Relaxed structures from a DFT study of the gas-phase protolysis Al(CH3)3 + HCOOH → Al(HCOO)(CH3)2 + CH4

They can include metastable forms and fragments. Learned potentials proposed many of the starting structures.

The reactants' complex (1 Al, 4 C, 11 H and 2 O atoms, singlet), relaxed in ωB97X-D3(BJ):
18
pbc="F F F"
Al 0.465 0.229 0.015
C 1.567 -1.304 0.564
H 2.414 -1.456 -0.129
H 2.001 -1.173 1.57
H 1 -2.253 0.575
C 1.092 2.074 0.223
H 1.487 2.267 1.235
H 0.292 2.812 0.038
H 1.907 2.304 -0.487
C -0.521 -0.075 -1.714
H -1.299 0.666 -1.967
H -0.885 -1.073 -2.027
H 0.307 0.118 -2.423
O -0.971 0.12 1.399
C -2.008 -0.527 1.291
H -2.706 -0.632 2.138
O -2.4 -1.143 0.214
H -1.742 -0.953 -0.515
